Relaxed structures: Pmmn Ag3Sn(100) on P63/mmc Ru(10-11)

3 cells of Ag3Sn(100) on 7 of Ru(10-11), with [001] along [2-1-1-3]; the film is strained by +0.8% and −2.2% in the plane and +1.1% along its normal. The learned potential PET-MAD placed the film on the substrate, for up to three pairs of terminations. DFT then relaxed up to 6 Å on each side of the interface, with the rest of the substrate held and the rest of the film rigid, and the same atoms of each slab alone.

The interface (45 Ag, 84 Ru and 15 Sn atoms), relaxed in r2SCAN+rVV10:
144
Lattice="1.3496 4.8653 0 -17.5446 4.8653 0 0 0 35.84" pbc="T T F"
Ru -16.196 4.692 6.686
Ru -13.497 4.692 6.686
Ru -10.798 4.692 6.686
Ru -8.099 4.692 6.686
Ru -5.4 4.692 6.686
Ru -2.7 4.692 6.686
Ru -0.001 4.692 6.686
Ru -6.748 2.472 6.97
Ru -4.049 2.472 6.97
Ru -1.35 2.472 6.97
Ru -16.195 7.337 6.97
Ru -13.496 7.337 6.97
Ru -10.797 7.337 6.97
Ru -8.098 7.337 6.97
Ru -2.701 0.918 8.642
Ru -0.002 0.918 8.642
Ru -14.847 5.783 8.642
Ru -12.148 5.783 8.642
Ru -9.449 5.783 8.642
Ru -6.75 5.783 8.642
Ru -4.051 5.783 8.642
Ru -10.797 3.544 8.946
Ru -8.098 3.544 8.946
Ru -5.399 3.544 8.946
Ru -2.7 3.544 8.946
Ru 0 3.544 8.946
Ru -14.846 8.409 8.946
Ru -12.147 8.409 8.946
Ru -6.749 2.057 10.696
Ru -4.049 2.057 10.696
Ru -1.35 2.057 10.696
Ru -16.196 6.922 10.696
Ru -13.496 6.922 10.696
Ru -10.797 6.922 10.696
Ru -8.098 6.922 10.696
Ru -14.846 4.677 11.032
Ru -12.147 4.677 11.032
Ru -9.448 4.677 11.032
Ru -6.748 4.677 11.032
Ru -4.049 4.677 11.032
Ru -1.35 4.677 11.032
Ru -16.195 9.542 11.032
Ru -10.795 3.188 12.732
Ru -8.097 3.187 12.733
Ru -5.399 3.187 12.721
Ru -2.695 3.187 12.719
Ru 0.003 3.186 12.728
Ru -14.845 8.055 12.729
Ru -12.141 8.058 12.727
Ru -1.349 0.936 13.062
Ru -16.197 5.804 13.066
Ru -13.492 5.812 13.065
Ru -10.794 5.804 13.071
Ru -8.098 5.801 13.075
Ru -5.402 5.801 13.066
Ru -2.691 5.803 13.059
Ru -9.446 4.338 14.804
Ru -6.746 4.347 14.804
Ru -4.032 4.333 14.765
Ru -1.348 4.341 14.806
Ru -14.84 4.352 14.775
Ru -12.148 4.353 14.799
Ru -16.194 9.214 14.809
Ru -5.407 2.086 15.133
Ru -2.704 2.079 15.109
Ru -0.004 2.09 15.137
Ru -14.846 6.958 15.147
Ru -12.145 6.965 15.14
Ru -9.456 6.956 15.145
Ru -6.756 6.952 15.148
Ru -1.353 0.558 16.812
Ru -16.183 5.416 16.786
Ru -13.489 5.433 16.785
Ru -10.8 5.415 16.811
Ru -8.087 5.387 16.821
Ru -5.369 5.388 16.781
Ru -2.694 5.446 16.77
Ru -9.468 3.194 17.105
Ru -6.748 3.171 17.102
Ru -4.049 3.201 17.059
Ru -1.376 3.175 17.08
Ru -16.217 8.039 17.088
Ru -13.543 8.104 17.105
Ru -10.78 8.064 17.085
Sn -6.483 6.156 19.026
Sn -12.236 6.916 19.083
Ag 0.235 1.345 19.189
Ag -2.725 1.907 19.193
Ag -9.374 6.518 19.159
Sn -0.354 4.148 19.303
Ag -3.529 4.84 19.326
Ag -14.529 5.189 19.308
Ag -11.22 4.339 19.416
Ag -5.454 2.805 19.492
Ag -8.254 3.997 19.458
Ag -15.057 8.068 19.536
Ag -7.595 6.832 21.618
Ag -0.983 2.371 21.674
Ag 1.156 4.449 21.748
Ag -1.752 5.232 21.678
Ag -12.678 5.566 21.669
Ag -4.716 6.002 21.731
Ag -10.54 7.608 21.688
Sn -3.855 3.158 21.751
Ag -6.77 3.962 21.818
Sn -9.732 4.784 21.801
Sn -15.598 6.362 21.757
Ag -13.364 8.413 21.752
Ag 0.291 1.171 24.148
Ag -2.644 1.99 24.148
Ag -5.558 2.793 24.148
Ag -8.492 3.612 24.148
Sn -0.491 4.044 24.147
Ag -11.406 4.415 24.148
Ag -3.41 4.855 24.148
Ag -14.34 5.234 24.148
Sn -6.34 5.666 24.147
Ag -9.258 6.477 24.148
Sn -12.188 7.288 24.147
Ag -15.107 8.098 24.148
Ag -0.949 2.394 26.563
Sn -3.89 3.151 26.559
Ag -6.797 4.016 26.563
Ag 1.133 4.407 26.578
Sn -9.738 4.772 26.559
Ag -1.697 5.193 26.579
Ag -12.646 5.638 26.563
Ag -4.715 6.029 26.578
Sn -15.586 6.394 26.559
Ag -7.545 6.815 26.579
Ag -10.563 7.651 26.578
Ag -13.394 8.437 26.579
Ag 0.271 1.213 28.934
Ag -2.603 2.01 28.935
Ag -5.577 2.834 28.934
Ag -8.451 3.632 28.935
Ag -11.425 4.456 28.934
Ag -3.41 4.881 28.942
Ag -14.3 5.253 28.935
Ag -9.258 6.503 28.942
Ag -15.106 8.124 28.942
Sn -0.485 4.07 29.2
Sn -6.333 5.692 29.2
Sn -12.181 7.313 29.2

The strained slab of Pmmn Ag3Sn(100) alone (45 Ag and 15 Sn atoms), relaxed in r2SCAN+rVV10:
60
Lattice="1.3496 4.8653 0 -17.5446 4.8653 0 0 0 24" pbc="T T F"
Sn -0.495 4.061 7.037
Sn -6.343 5.683 7.037
Sn -12.191 7.304 7.037
Ag 0.257 1.213 7.176
Ag -2.607 2.009 7.176
Ag -5.591 2.836 7.176
Ag -8.456 3.63 7.175
Ag -11.439 4.456 7.175
Ag -3.417 4.884 7.203
Ag -14.303 5.251 7.175
Ag -9.263 6.505 7.203
Ag -15.112 8.126 7.203
Ag -0.964 2.371 9.59
Sn -3.904 3.127 9.552
Ag -6.812 3.994 9.59
Ag 1.127 4.399 9.575
Sn -9.753 4.749 9.552
Ag -1.711 5.187 9.574
Ag -12.66 5.615 9.59
Ag -4.721 6.023 9.575
Sn -15.6 6.369 9.552
Ag -7.559 6.811 9.575
Ag -10.569 7.644 9.574
Ag -13.407 8.431 9.574
Ag 0.28 1.164 11.998
Ag -2.654 1.983 11.998
Ag -5.568 2.785 11.998
Ag -8.502 3.605 11.998
Sn -0.502 4.037 11.997
Ag -11.416 4.407 11.998
Ag -3.421 4.847 11.998
Ag -14.351 5.226 11.998
Sn -6.35 5.658 11.997
Ag -9.269 6.469 11.998
Sn -12.198 7.28 11.997
Ag -15.117 8.091 11.998
Ag -0.96 2.386 14.413
Sn -3.9 3.143 14.409
Ag -6.808 4.008 14.413
Ag 1.123 4.399 14.428
Sn -9.748 4.765 14.409
Ag -1.708 5.186 14.43
Ag -12.656 5.63 14.413
Ag -4.725 6.021 14.428
Sn -15.597 6.386 14.409
Ag -7.556 6.808 14.43
Ag -10.573 7.643 14.428
Ag -13.404 8.429 14.43
Ag 0.261 1.205 16.784
Ag -2.614 2.002 16.785
Ag -5.588 2.827 16.784
Ag -8.462 3.624 16.785
Ag -11.436 4.449 16.784
Ag -3.42 4.873 16.792
Ag -14.31 5.246 16.785
Ag -9.268 6.495 16.792
Ag -15.116 8.117 16.792
Sn -0.495 4.062 17.05
Sn -6.344 5.684 17.05
Sn -12.192 7.306 17.05
